Relaxed structures from a DFT study of the intrinsic stacking fault on (111) in a random zinc-blende Ga0.5In0.5Sb alloy

They can include metastable forms and reference structures, such as a clean host or a free molecule. Learned potentials proposed many of the starting structures, and made any amorphous part.

The alloy (36 Ga, 36 In and 72 Sb atoms), relaxed in r2SCAN:
144
Lattice="13.4593 -7.7707 0 0 15.5415 0 2.2432 1.2951 22.0099" pbc="T T T"
Ga 6.757 1.257 0.345
In 2.279 1.311 0.372
In 2.249 9.037 0.384
In 4.567 -2.556 0.463
Ga 8.975 -2.55 0.472
Ga 13.424 -2.535 0.505
Ga 11.125 1.2 0.45
In 8.877 5.138 0.47
Ga 4.547 5.172 0.468
In 13.446 5.194 0.463
Ga 6.784 9.069 0.49
In 11.199 9.122 0.48
Sb 6.735 1.174 3.033
Sb 11.157 1.165 3.12
Sb 4.65 5.225 3.135
Sb 8.927 -2.616 3.17
Sb 13.353 -2.546 3.158
Sb 2.231 1.207 3.185
Sb 6.843 9.036 3.178
Sb 2.263 9.127 3.18
Sb 8.963 5.262 3.283
Sb 13.439 5.347 3.286
Sb 11.098 9.035 3.303
Sb 4.485 13.1 3.299
Ga 11.134 -1.345 4.048
In 13.434 -5.193 4.132
Ga 6.771 -1.272 4.089
In 4.522 2.565 4.101
In 8.926 2.57 4.123
In 13.391 2.624 4.056
In 2.273 6.465 4.078
Ga 11.165 6.505 4.133
In 4.565 10.403 4.124
Ga 8.944 10.389 4.12
Ga 6.777 6.518 4.163
Ga 2.233 14.3 4.182
Sb 11.144 -1.374 6.744
Sb 6.863 -1.147 6.797
Sb 11.075 6.407 6.8
Sb 8.879 10.444 6.832
Sb 13.561 -5.263 6.944
Sb 13.449 2.559 6.865
Sb 2.352 6.365 6.909
Sb 6.703 6.478 6.888
Sb 4.592 10.321 6.939
Sb 2.254 14.386 6.863
Sb 4.51 2.608 6.95
Sb 8.835 2.666 6.958
Ga 8.963 -2.547 7.719
Ga 6.769 9.039 7.732
In 4.576 13.028 7.741
Ga 2.316 1.346 7.83
Ga 6.697 1.346 7.797
In 11.142 1.259 7.804
Ga 4.521 5.147 7.836
Ga 8.911 5.209 7.77
In 13.431 5.206 7.817
In 11.176 9.041 7.803
In 13.444 -2.616 7.863
In 2.267 9.011 7.855
Sb 9.096 -2.503 10.428
Sb 6.763 9.037 10.399
Sb 2.245 1.42 10.522
Sb 6.625 1.406 10.469
Sb 4.346 5.146 10.538
Sb 9.11 5.233 10.464
Sb 11.292 1.208 10.629
Sb 11.363 8.955 10.638
Sb 4.497 12.986 10.556
Sb 13.405 -2.624 10.709
Sb 13.406 5.075 10.652
Sb 2.103 8.975 10.681
Ga 4.453 2.622 11.448
In 6.725 6.405 11.412
In 4.475 10.319 11.422
In 9.035 10.37 11.406
Ga 13.485 -5.198 11.473
Ga 11.229 -1.292 11.498
In 6.788 -1.224 11.484
Ga 13.407 2.541 11.543
In 8.985 2.596 11.486
Ga 2.154 6.427 11.501
Ga 11.28 6.418 11.511
In 2.214 14.314 11.506
Sb 13.464 -5.324 14.141
Sb 11.137 -1.192 14.168
Sb 4.601 2.558 14.15
Sb 13.345 2.558 14.218
Sb 6.72 6.295 14.224
Sb 11.359 6.347 14.198
Sb 2.079 6.505 14.168
Sb 8.945 10.329 14.213
Sb 4.523 10.38 14.223
Sb 6.769 -1.121 14.312
Sb 8.982 2.595 14.328
Sb 2.315 14.382 14.315
In 11.232 -3.862 15.092
Ga 13.347 0.026 15.05
In 2.261 3.841 15.1
Ga 6.754 3.802 15.143
In 4.449 7.721 15.114
In 9.022 7.652 15.106
Ga 13.494 7.729 15.11
In 2.211 11.68 15.136
Ga 4.535 0.081 15.17
Ga 8.993 0.059 15.203
Ga 11.191 3.84 15.161
In 6.754 11.756 15.227
Sb 13.315 0.07 17.734
Sb 6.796 3.785 17.826
Sb 13.546 7.818 17.786
Sb 11.072 -3.82 17.904
Sb 8.98 -0.013 17.896
Sb 4.534 0.056 17.864
Sb 2.231 3.795 17.92
Sb 11.148 3.808 17.853
Sb 8.982 7.572 17.91
Sb 4.475 7.755 17.914
Sb 2.379 11.741 17.942
Sb 6.757 11.791 18.04
Ga 2.279 1.264 18.711
Ga 6.781 1.273 18.719
In 13.41 -2.548 18.815
Ga 11.159 1.281 18.768
Ga 8.956 5.048 18.775
In 13.45 5.175 18.808
In 2.166 9.072 18.801
In 6.783 9.07 18.848
In 11.208 9.054 18.772
Ga 4.536 13.068 18.787
Ga 8.967 -2.52 18.873
In 4.53 5.125 18.877
Sb 2.218 1.314 21.374
Sb 6.846 1.342 21.385
Sb 4.524 12.987 21.443
Sb 11.193 1.263 21.483
Sb 8.858 5.071 21.47
Sb 9.111 -2.641 21.562
Sb 13.462 -2.435 21.639
Sb 15.571 1.251 21.615
Sb 13.415 5.035 21.63
Sb 11.15 9.091 21.57
Sb 4.479 5.35 21.697
Sb 6.876 9.008 21.658

The alloy (36 Ga, 36 In and 72 Sb atoms), relaxed in r2SCAN:
144
Lattice="13.4593 -7.7707 0 0 15.5415 0 -2.2432 1.2951 22.0105" pbc="T T T"
In 11.206 -6.423 0.431
In 4.553 -2.567 0.412
Ga 11.142 1.19 0.445
In 2.267 1.305 0.392
Ga 6.746 1.251 0.356
In 2.249 9.032 0.401
Ga 8.979 -2.548 0.483
In 8.888 5.145 0.485
Ga -0.03 5.235 0.498
Ga 4.525 5.17 0.459
Ga 6.769 9.083 0.491
In -0.016 12.956 0.499
Sb 6.723 1.151 3.046
Sb 11.196 1.149 3.11
Sb 4.62 5.223 3.121
Sb 8.944 -2.621 3.185
Sb 4.47 -2.468 3.236
Sb 2.219 1.203 3.21
Sb -0.088 5.223 3.152
Sb 11.128 9.033 3.245
Sb 2.274 9.116 3.202
Sb 6.832 9.056 3.179
Sb 8.991 5.276 3.299
Sb -0.011 13.105 3.331
In 8.95 2.553 4.04
Ga 8.984 -5.181 4.075
Ga 11.165 -1.353 4.069
Ga 6.736 -1.327 4.053
In 4.513 2.569 4.103
In 2.262 6.466 4.146
Ga 6.76 6.517 4.078
In -0.05 10.376 4.118
Ga 2.266 -1.257 4.186
In -0.039 2.591 4.156
Ga 11.192 6.547 4.171
In 4.555 10.418 4.17
Sb 6.667 -1.357 6.749
Sb 11.314 -1.393 6.771
Sb 8.969 2.559 6.85
Sb 6.573 6.428 6.758
Sb 9.055 10.291 6.77
Sb 2.369 -1.162 6.87
Sb 4.371 2.682 6.945
Sb 11.218 6.62 6.853
Sb 0.083 10.312 6.939
Sb 0.014 2.619 6.984
Sb 2.224 6.459 7.005
Sb 4.402 10.439 6.999
Ga 11.247 -6.405 7.781
In 8.978 -2.626 7.8
Ga 4.496 -2.529 7.768
In 11.226 1.218 7.844
In 6.666 1.269 7.809
Ga 2.224 1.36 7.796
Ga -0.006 5.162 7.831
Ga 4.452 5.206 7.805
In 8.923 5.215 7.783
Ga 2.256 9.036 7.784
In 6.736 9.04 7.809
In 0.062 13.015 7.764
Sb 2.256 9.048 10.442
Sb 11.194 -6.342 10.486
Sb 4.616 -2.487 10.465
Sb 2.14 1.424 10.469
Sb -0.17 5.16 10.533
Sb 4.636 5.238 10.491
Sb 6.803 1.212 10.631
Sb 8.914 5.073 10.627
Sb 6.897 8.952 10.642
Sb 0.001 12.988 10.575
Sb 8.924 -2.632 10.665
Sb 11.066 1.191 10.672
Ga -0.052 2.628 11.424
In 2.227 6.4 11.404
In -0.038 10.321 11.444
In 4.559 10.368 11.401
Ga 9.001 -5.189 11.48
Ga 6.763 -1.29 11.497
Ga 11.109 -1.346 11.51
In 2.295 -1.208 11.486
Ga 8.919 2.544 11.533
In 4.501 2.598 11.5
Ga 6.808 6.419 11.524
In 11.17 6.555 11.488
Sb 0.111 2.558 14.134
Sb 8.98 10.224 14.145
Sb 11.043 -1.267 14.174
Sb 6.662 -1.19 14.168
Sb 8.857 2.562 14.211
Sb 2.231 6.289 14.218
Sb 6.876 6.349 14.208
Sb 4.463 10.326 14.211
Sb 0.025 10.38 14.239
Sb 2.282 -1.118 14.313
Sb 4.498 2.595 14.337
Sb 11.281 6.62 14.301
In 6.748 -3.859 15.092
In 11.239 -3.932 15.104
Ga 8.862 0.034 15.057
Ga 2.265 3.799 15.141
In 11.174 3.921 15.132
In 4.532 7.649 15.105
In -0.038 7.715 15.109
Ga 9.009 7.735 15.115
Ga 0.046 0.083 15.161
Ga 4.511 0.058 15.202
Ga 6.708 3.842 15.169
In 2.27 11.755 15.22
Sb 8.835 0.078 17.738
Sb 2.316 3.785 17.825
Sb 9.062 7.819 17.791
Sb 11.208 -3.983 17.922
Sb 4.5 -0.011 17.897
Sb 0.052 0.053 17.855
Sb 6.668 3.81 17.864
Sb 11.35 3.972 17.935
Sb 4.498 7.568 17.911
Sb -0.002 7.748 17.908
Sb 6.595 11.721 17.903
Sb 2.276 11.793 18.035
Ga 2.294 1.274 18.715
Ga 11.26 9.026 18.71
In 8.93 -2.542 18.809
Ga 6.676 1.283 18.779
In 11.153 1.302 18.792
Ga 4.473 5.047 18.79
In 8.969 5.178 18.818
In 2.3 9.072 18.845
In 6.72 9.054 18.774
Ga 0.046 13.063 18.778
Ga 4.489 -2.519 18.867
In 0.045 5.118 18.871
Sb 2.347 1.347 21.382
Sb 11.197 9.064 21.371
Sb 0.016 12.976 21.436
Sb 6.705 1.265 21.496
Sb 4.371 5.074 21.491
Sb 4.629 -2.636 21.553
Sb 8.975 -2.428 21.632
Sb 11.095 1.246 21.604
Sb 8.931 5.031 21.641
Sb 6.648 9.095 21.573
Sb -0.017 5.337 21.688
Sb 2.383 9.008 21.654

The alloy (36 Ga, 36 In and 72 Sb atoms), relaxed in r2SCAN:
144
Lattice="13.4593 -7.7707 0 0 15.5415 0 0 -2.5903 22.008" pbc="T T T"
Ga 6.748 1.246 0.34
In 4.556 -2.561 0.428
Ga 11.14 1.2 0.443
In 2.277 1.295 0.396
In 13.448 5.184 0.441
In 2.243 9.04 0.428
In 11.201 -6.433 0.463
Ga 8.965 -2.55 0.488
Ga 13.425 -2.547 0.502
In 8.882 5.14 0.503
Ga 4.543 5.157 0.483
Ga 6.768 9.068 0.465
Sb 6.718 1.158 3.025
Sb 11.188 1.176 3.108
Sb 6.829 9.044 3.142
Sb 8.914 -2.612 3.193
Sb 13.359 -2.555 3.152
Sb 2.233 1.192 3.215
Sb 4.65 5.208 3.153
Sb 2.262 9.147 3.232
Sb 11.111 -6.522 3.283
Sb 4.466 -2.444 3.256
Sb 8.979 5.271 3.322
Sb 13.452 5.34 3.26
Ga 11.144 -1.334 4.019
Ga 8.948 -5.181 4.066
In 13.428 -5.2 4.14
Ga 6.72 -1.284 4.098
In 4.524 2.545 4.144
In 8.926 2.545 4.064
In 13.388 2.652 4.131
In 2.272 6.467 4.078
Ga 6.77 6.543 4.141
In 4.585 10.431 4.142
Ga 2.231 -1.271 4.193
Ga 11.211 6.504 4.153
Sb 11.221 -1.315 6.698
Sb 8.896 -5.243 6.757
Sb 6.616 -1.189 6.814
Sb 11.303 6.395 6.827
Sb 6.633 6.568 6.85
Sb 2.255 -1.275 6.888
Sb 8.815 2.509 6.881
Sb 2.35 6.429 6.907
Sb 0.111 2.503 6.954
Sb 4.479 2.574 7.002
Sb 13.445 2.725 6.959
Sb 4.623 10.5 6.967
In 8.917 -2.584 7.735
In 11.197 -6.516 7.835
Ga 4.478 -2.492 7.756
Ga 2.272 1.247 7.849
Ga 6.676 1.288 7.823
In 11.169 1.277 7.824
In 0.004 5.164 7.835
Ga 4.522 5.16 7.752
In 8.942 5.17 7.792
In 2.31 9.117 7.786
Ga 6.744 9.105 7.777
Ga 0.051 13.028 7.806
Sb 4.389 -2.443 10.44
Sb 4.518 5.167 10.417
Sb 2.095 1.258 10.545
Sb 6.865 1.327 10.502
Sb 13.457 5.325 10.505
Sb 6.87 9.145 10.469
Sb 9.051 -2.663 10.58
Sb 9.133 5.072 10.629
Sb 2.25 9.089 10.594
Sb 11.16 -6.519 10.687
Sb 13.304 -2.669 10.665
Sb 11.161 1.166 10.657
In 4.476 2.523 11.407
In 2.219 6.422 11.447
In 6.805 6.473 11.426
Ga 9.004 -5.16 11.483
Ga 13.359 -5.224 11.48
Ga 2.211 -1.26 11.45
In 6.751 -1.307 11.504
Ga 9.043 2.529 11.505
In 13.419 2.668 11.486
Ga 11.244 6.462 11.483
In 4.548 10.458 11.456
Ga 11.153 -1.353 11.557
Sb 11.222 6.336 14.145
Sb 8.903 -5.064 14.158
Sb 13.291 -5.146 14.153
Sb 2.358 -1.33 14.151
Sb 11.097 -1.332 14.226
Sb 4.475 2.41 14.221
Sb 9.116 2.465 14.196
Sb 6.706 6.437 14.228
Sb 2.273 6.486 14.242
Sb 6.743 -1.297 14.338
Sb 0.066 10.505 14.299
Sb 4.529 10.544 14.293
Ga 11.108 -3.86 15.063
Ga 4.513 -0.081 15.14
In 0.021 -0.037 15.095
In 13.421 0.033 15.127
In 2.202 3.825 15.119
In 6.778 3.761 15.116
Ga 11.25 3.847 15.112
In 8.992 7.806 15.085
Ga 6.753 -3.83 15.204
Ga 8.948 -0.04 15.164
In 4.511 7.878 15.211
Ga 2.292 11.734 15.162
Sb 11.079 -3.81 17.744
Sb 4.559 -0.094 17.824
Sb 11.306 3.939 17.785
Sb 13.449 -7.854 17.917
Sb 6.74 -3.895 17.896
Sb 8.906 -0.072 17.857
Sb 6.737 3.689 17.92
Sb 2.232 3.863 17.917
Sb 8.835 7.843 17.898
Sb 0.132 7.862 17.933
Sb 2.293 11.711 17.853
Sb 4.518 7.908 18.027
Ga 4.536 -2.609 18.706
Ga 0.042 12.926 18.701
In 11.168 -6.429 18.823
Ga 8.919 -2.602 18.773
In 13.392 -2.577 18.803
Ga 6.717 1.165 18.788
In 11.206 1.297 18.806
In 8.966 5.173 18.768
Ga 2.293 9.177 18.772
In 2.291 1.233 18.884
In 4.532 5.188 18.851
Ga 6.727 9.138 18.865
Sb 4.593 -2.545 21.37
Sb 13.439 5.193 21.363
Sb 2.275 9.084 21.426
Sb 8.951 -2.625 21.491
Sb 6.619 1.182 21.485
Sb 6.865 9.013 21.55
Sb 11.21 -6.325 21.647
Sb 13.338 -2.642 21.617
Sb 11.165 1.148 21.627
Sb 8.899 5.198 21.567
Sb 2.236 1.446 21.704
Sb 4.613 5.112 21.664

The alloy (36 Ga, 36 In and 72 Sb atoms), relaxed in r2SCAN:
144
Lattice="13.4593 -7.7707 0 0 15.5415 0 -2.2432 1.2951 22.0066" pbc="T T T"
In 4.55 -2.577 0.449
Ga 6.75 1.241 0.361
Ga 11.129 1.202 0.443
In 2.28 1.305 0.388
In 2.254 9.029 0.428
In 11.2 -6.415 0.476
Ga 8.968 -2.544 0.465
In 8.893 5.148 0.505
Ga -0.03 5.241 0.513
Ga 4.539 5.158 0.458
Ga 6.777 9.068 0.479
In -0.01 12.959 0.467
Sb 6.719 1.142 3.049
Sb 11.161 1.173 3.108
Sb 4.639 5.21 3.119
Sb 8.914 -2.605 3.16
Sb 2.234 1.209 3.203
Sb -0.096 5.239 3.168
Sb 6.836 9.036 3.161
Sb 2.267 9.121 3.233
Sb 4.455 -2.481 3.281
Sb 8.997 5.281 3.324
Sb 11.103 9.049 3.298
Sb -0.012 13.112 3.292
Ga 11.127 -1.336 4.03
Ga 8.938 -5.144 4.076
Ga 6.72 -1.325 4.083
In -0.028 2.593 4.127
In 4.53 2.563 4.121
In 8.914 2.565 4.076
In 2.288 6.457 4.124
Ga 6.765 6.51 4.107
In -0.076 10.394 4.089
Ga 2.239 -1.249 4.18
Ga 11.214 6.54 4.174
In 4.581 10.387 4.179
Sb 11.174 -1.294 6.698
Sb 8.87 -5.084 6.755
Sb 6.609 -1.356 6.776
Sb 2.27 -1.158 6.847
Sb 6.654 6.4 6.79
Sb 11.33 6.602 6.837
Sb 0.116 2.598 6.932
Sb 8.826 2.642 6.886
Sb -0.018 10.353 6.889
Sb 4.527 2.566 6.964
Sb 2.386 6.363 6.958
Sb 4.608 10.251 6.997
Ga 4.512 0.003 7.733
In 8.923 7.809 7.729
Ga 6.732 -3.857 7.776
In 11.21 -3.886 7.815
In 8.895 -0.024 7.798
Ga 0.069 0.074 7.753
Ga 2.315 3.817 7.809
Ga 6.683 3.911 7.792
In 11.154 3.943 7.81
In 0.016 7.685 7.772
Ga 4.559 7.682 7.815
In 2.295 11.7 7.751
Sb 4.642 -0.069 10.421
Sb -0.011 0.108 10.44
Sb 6.881 -3.779 10.487
Sb 2.171 3.75 10.473
Sb 6.82 3.956 10.493
Sb 4.601 7.651 10.501
Sb 8.972 0.013 10.64
Sb 11.064 3.871 10.632
Sb -0.155 7.639 10.596
Sb 8.856 7.881 10.568
Sb 2.236 11.662 10.559
Sb 11.194 -3.888 10.677
Ga 6.784 -1.273 11.44
Ga -0.021 2.584 11.448
In 2.233 6.385 11.433
In 4.585 10.347 11.394
Ga 8.965 -5.15 11.461
Ga 11.114 -1.334 11.526
In 2.278 -1.21 11.472
In 4.542 2.562 11.461
Ga 8.901 2.578 11.481
Ga 6.795 6.448 11.476
In 11.175 6.564 11.481
In -0.058 10.317 11.46
Sb 6.656 -1.177 14.137
Sb 8.947 10.244 14.139
Sb 11.03 -1.247 14.196
Sb 0.121 2.55 14.165
Sb 8.844 2.569 14.185
Sb 6.891 6.351 14.18
Sb 4.483 10.307 14.216
Sb 2.269 -1.113 14.31
Sb 4.509 2.583 14.316
Sb 2.241 6.283 14.252
Sb 11.29 6.63 14.306
Sb 0.008 10.381 14.261
In 11.228 -3.928 15.091
In 6.734 -3.834 15.111
Ga 8.844 0.048 15.062
In 11.154 3.929 15.137
In 4.552 7.638 15.124
In -0.037 7.715 15.128
Ga 9.009 7.749 15.102
Ga 0.045 0.082 15.193
Ga 4.507 0.053 15.192
Ga 2.281 3.789 15.152
Ga 6.706 3.847 15.153
In 2.277 11.748 15.196
Sb 8.828 0.087 17.742
Sb 2.323 3.779 17.836
Sb 6.664 3.816 17.849
Sb 9.063 7.827 17.78
Sb 11.203 -3.976 17.913
Sb 4.496 -0.013 17.889
Sb 0.046 0.053 17.879
Sb 11.34 3.977 17.94
Sb 4.502 7.569 17.927
Sb -0.01 7.751 17.925
Sb 6.59 11.735 17.918
Sb 2.275 11.791 18.016
Ga 2.297 1.267 18.723
Ga 11.252 9.038 18.717
In 8.933 -2.536 18.817
Ga 6.668 1.29 18.768
In 11.145 1.31 18.804
Ga 4.48 5.045 18.796
In 8.959 5.188 18.811
In 2.297 9.076 18.846
In 6.727 9.061 18.771
Ga 0.049 13.055 18.777
Ga 4.476 -2.517 18.87
In 0.045 5.115 18.871
Sb 11.192 -6.46 21.379
Sb 2.355 1.329 21.389
Sb 0.028 12.964 21.434
Sb 6.704 1.267 21.48
Sb 4.386 5.065 21.495
Sb 4.62 -2.643 21.554
Sb 8.977 -2.428 21.643
Sb 11.093 1.254 21.619
Sb 8.928 5.038 21.631
Sb 6.664 9.091 21.57
Sb -0.013 5.338 21.69
Sb 2.383 9.001 21.656

The alloy (36 Ga, 36 In and 72 Sb atoms), relaxed in r2SCAN:
144
Lattice="13.4593 -7.7707 0 0 15.5415 0 0 -2.5903 22.0099" pbc="T T T"
In 4.552 -2.566 0.444
Ga 6.748 1.242 0.363
Ga 11.131 1.204 0.431
In 2.276 1.313 0.384
In 13.444 5.192 0.45
In 2.247 9.031 0.417
In 11.203 -6.415 0.464
Ga 8.963 -2.541 0.469
Ga 13.428 -2.539 0.52
Ga 4.542 5.162 0.478
In 8.893 5.155 0.51
Ga 6.772 9.063 0.478
Sb 6.719 1.138 3.054
Sb 11.169 1.168 3.094
Sb 4.646 5.204 3.144
Sb 8.911 -2.609 3.164
Sb 13.362 -2.558 3.175
Sb 2.232 1.207 3.199
Sb 6.833 9.022 3.161
Sb 2.261 9.107 3.22
Sb 11.112 -6.499 3.284
Sb 4.454 -2.472 3.274
Sb 9 5.281 3.33
Sb 13.444 5.331 3.272
Ga 11.133 -1.339 4.013
Ga 8.941 -5.157 4.055
Ga 6.718 -1.325 4.099
In 4.527 2.552 4.137
In 8.925 2.559 4.063
In 13.389 2.619 4.085
In 2.279 6.444 4.121
Ga 6.773 6.504 4.148
In 4.571 10.392 4.138
In 13.433 -5.202 4.164
Ga 2.223 -1.254 4.16
Ga 11.224 6.54 4.164
Sb 8.869 -5.103 6.727
Sb 11.183 -1.289 6.676
Sb 6.599 -1.358 6.798
Sb 2.237 -1.167 6.826
Sb 6.661 6.398 6.844
Sb 11.34 6.601 6.827
Sb 8.837 2.634 6.869
Sb 13.445 2.588 6.888
Sb 4.582 10.264 6.947
Sb 0.109 2.56 6.978
Sb 4.507 2.551 6.983
Sb 2.363 6.358 6.953
Ga 6.723 -3.888 7.721
Ga 4.463 -0.025 7.733
In 11.196 -3.88 7.774
Ga 0.061 0.032 7.84
In 8.909 -0.029 7.784
Ga 2.297 3.819 7.838
Ga 6.687 3.871 7.792
In 11.157 3.951 7.795
In 0.006 7.698 7.783
Ga 4.527 7.711 7.766
In 8.959 7.81 7.763
In 2.291 11.711 7.763
Sb 6.898 -3.923 10.411
Sb 4.408 -0.142 10.419
Sb 4.498 7.769 10.431
Sb 2.122 3.778 10.507
Sb 6.833 3.793 10.484
Sb 13.454 -7.781 10.567
Sb 11.201 -3.847 10.624
Sb 13.3 -0.036 10.612
Sb 9.073 0.05 10.617
Sb 11.096 4.004 10.619
Sb 9.111 7.884 10.61
Sb 2.228 11.782 10.581
Ga 13.373 -5.212 11.427
In 4.479 2.494 11.395
In 2.21 6.448 11.414
In 6.796 6.464 11.427
In 4.552 10.423 11.445
Ga 9.024 -5.128 11.462
Ga 2.225 -1.259 11.47
In 6.757 -1.316 11.49
Ga 11.167 -1.319 11.544
Ga 9.02 2.581 11.488
In 13.405 2.65 11.506
Ga 11.237 6.521 11.474
Sb 13.286 -5.131 14.122
Sb 8.904 -5.044 14.152
Sb 2.366 -1.313 14.179
Sb 11.104 -1.317 14.229
Sb 4.483 2.396 14.222
Sb 9.124 2.479 14.192
Sb 6.715 6.426 14.241
Sb 11.22 6.37 14.15
Sb 2.27 6.499 14.224
Sb 6.738 -1.302 14.338
Sb 0.068 10.5 14.326
Sb 4.527 10.526 14.294
Ga 11.111 -3.847 15.061
In 0.024 -0.013 15.103
In 2.207 3.831 15.092
In 6.78 3.751 15.13
Ga 11.253 3.869 15.109
In 8.986 7.826 15.095
Ga 6.747 -3.834 15.205
Ga 4.522 -0.082 15.168
Ga 8.945 -0.035 15.155
In 13.425 0.031 15.155
In 4.514 7.863 15.22
Ga 2.298 11.736 15.167
Sb 11.08 -3.808 17.741
Sb 4.567 -0.096 17.848
Sb 11.306 3.947 17.783
Sb 13.449 -7.848 17.923
Sb 6.737 -3.9 17.897
Sb 8.906 -0.069 17.851
Sb 6.741 3.681 17.933
Sb 2.233 3.867 17.896
Sb 8.833 7.849 17.907
Sb 2.297 11.711 17.861
Sb 0.134 7.856 17.955
Sb 4.515 7.904 18.034
Ga 4.538 -2.613 18.723
Ga 0.044 12.929 18.704
In 11.169 -6.423 18.825
Ga 8.916 -2.598 18.763
In 13.394 -2.586 18.808
Ga 6.726 1.162 18.81
In 11.205 1.303 18.802
In 4.533 5.183 18.849
In 8.967 5.178 18.769
Ga 2.294 9.178 18.784
In 2.291 1.244 18.878
Ga 6.722 9.136 18.875
Sb 4.594 -2.546 21.388
Sb 13.438 5.202 21.367
Sb 2.271 9.087 21.439
Sb 8.945 -2.616 21.479
Sb 6.629 1.184 21.509
Sb 11.214 -6.31 21.648
Sb 13.335 -2.64 21.621
Sb 11.165 1.157 21.623
Sb 8.905 5.21 21.569
Sb 6.86 9.013 21.559
Sb 2.234 1.463 21.697
Sb 4.62 5.114 21.66

The alloy (36 Ga, 36 In and 72 Sb atoms), relaxed in r2SCAN:
144
Lattice="13.4593 -7.7707 0 0 15.5415 0 2.2432 1.2951 22.011" pbc="T T T"
Ga 6.748 1.244 0.365
Ga 11.121 1.205 0.427
In 2.269 1.303 0.382
In 13.447 5.193 0.45
In 2.249 9.025 0.41
In 4.546 12.965 0.45
In 11.2 -6.411 0.484
Ga 8.963 -2.544 0.478
Ga 13.425 -2.54 0.501
In 8.886 5.145 0.506
Ga 4.537 5.163 0.458
Ga 6.774 9.067 0.49
Sb 6.726 1.154 3.057
Sb 11.156 1.175 3.089
Sb 4.642 5.217 3.12
Sb 8.914 -2.606 3.178
Sb 13.362 -2.55 3.153
Sb 2.225 1.193 3.196
Sb 6.835 9.037 3.176
Sb 2.266 9.107 3.211
Sb 8.991 5.285 3.326
Sb 13.455 5.34 3.272
Sb 11.119 9.056 3.308
Sb 4.454 13.063 3.282
Ga 11.143 -1.331 4.008
In 13.386 2.619 4.047
Ga 6.712 -1.313 4.091
In 4.51 2.564 4.09
In 8.927 2.572 4.095
In 2.274 6.444 4.108
Ga 6.762 6.515 4.139
Ga 11.221 6.535 4.141
Ga 8.945 10.39 4.096
In 13.45 -5.182 4.166
In 4.563 10.386 4.165
Ga 2.234 14.282 4.196
Sb 11.202 -1.28 6.669
Sb 6.58 -1.342 6.784
Sb 13.435 2.578 6.844
Sb 6.63 6.404 6.832
Sb 11.336 6.59 6.795
Sb 8.865 10.439 6.778
Sb 4.476 2.575 6.926
Sb 8.835 2.654 6.908
Sb 2.345 6.354 6.941
Sb 2.249 14.369 6.874
Sb 13.595 -5.181 6.98
Sb 4.553 10.248 6.978
Ga 4.473 0.035 7.737
In 8.911 -0.038 7.743
In 8.951 7.769 7.742
Ga 6.686 11.67 7.708
In 11.22 -3.865 7.778
In 13.477 -0.055 7.802
Ga 6.638 3.875 7.751
In 11.19 3.953 7.809
Ga 4.489 7.684 7.804
Ga 13.498 7.824 7.781
In 2.248 11.686 7.802
Ga 2.318 3.845 7.894
Sb 4.489 0.104 10.428
Sb 6.648 3.773 10.432
Sb 6.746 11.671 10.385
Sb 4.367 7.657 10.484
Sb 13.359 7.862 10.477
Sb 11.35 -3.778 10.622
Sb 9.141 -0.071 10.56
Sb 13.448 0.014 10.646
Sb 2.247 3.875 10.599
Sb 11.31 3.95 10.637
Sb 9.085 7.664 10.581
Sb 2.097 11.639 10.627
Ga 13.48 -5.175 11.422
Ga 4.477 2.59 11.428
In 6.707 6.389 11.441
In 4.47 10.334 11.382
In 9.028 10.36 11.429
Ga 11.291 -1.269 11.529
In 6.755 -1.249 11.469
In 8.991 2.582 11.503
Ga 13.415 2.566 11.527
Ga 2.172 6.447 11.451
Ga 11.306 6.472 11.498
In 2.21 14.337 11.465
Sb 13.46 -5.31 14.112
Sb 4.615 2.547 14.15
Sb 2.081 6.522 14.141
Sb 11.164 -1.172 14.201
Sb 13.353 2.564 14.217
Sb 11.394 6.374 14.199
Sb 8.949 10.323 14.244
Sb 4.521 10.379 14.201
Sb 6.749 -1.132 14.31
Sb 8.986 2.592 14.348
Sb 6.721 6.28 14.258
Sb 2.319 14.4 14.295
In 11.24 -3.854 15.102
Ga 13.369 0.042 15.079
In 2.268 3.85 15.071
In 9.035 7.642 15.12
In 4.45 7.725 15.113
Ga 13.512 7.756 15.117
In 2.217 11.695 15.121
Ga 4.533 0.081 15.184
Ga 8.985 0.051 15.2
Ga 6.757 3.79 15.17
Ga 11.201 3.854 15.155
In 6.747 11.747 15.23
Sb 13.33 0.082 17.754
Sb 6.805 3.781 17.849
Sb 13.556 7.833 17.788
Sb 11.08 -3.817 17.914
Sb 8.977 -0.016 17.896
Sb 4.536 0.056 17.874
Sb 2.233 3.803 17.899
Sb 11.154 3.816 17.85
Sb 8.993 7.566 17.926
Sb 4.477 7.759 17.913
Sb 2.381 11.748 17.929
Sb 6.759 11.79 18.041
Ga 2.285 1.277 18.711
Ga 6.781 1.268 18.733
In 13.417 -2.542 18.819
Ga 11.157 1.285 18.763
Ga 8.967 5.044 18.798
In 13.454 5.186 18.801
In 2.179 9.086 18.811
In 6.787 9.068 18.847
In 11.215 9.057 18.785
Ga 4.534 13.062 18.784
Ga 8.969 -2.521 18.875
In 4.528 5.125 18.869
Sb 2.211 1.317 21.371
Sb 6.836 1.332 21.399
Sb 4.51 12.965 21.437
Sb 11.182 1.263 21.479
Sb 8.866 5.065 21.497
Sb 9.103 -2.645 21.563
Sb 13.453 -2.43 21.644
Sb 15.572 1.25 21.622
Sb 13.409 5.041 21.623
Sb 11.149 9.091 21.585
Sb 4.472 5.338 21.689
Sb 6.869 9.001 21.656
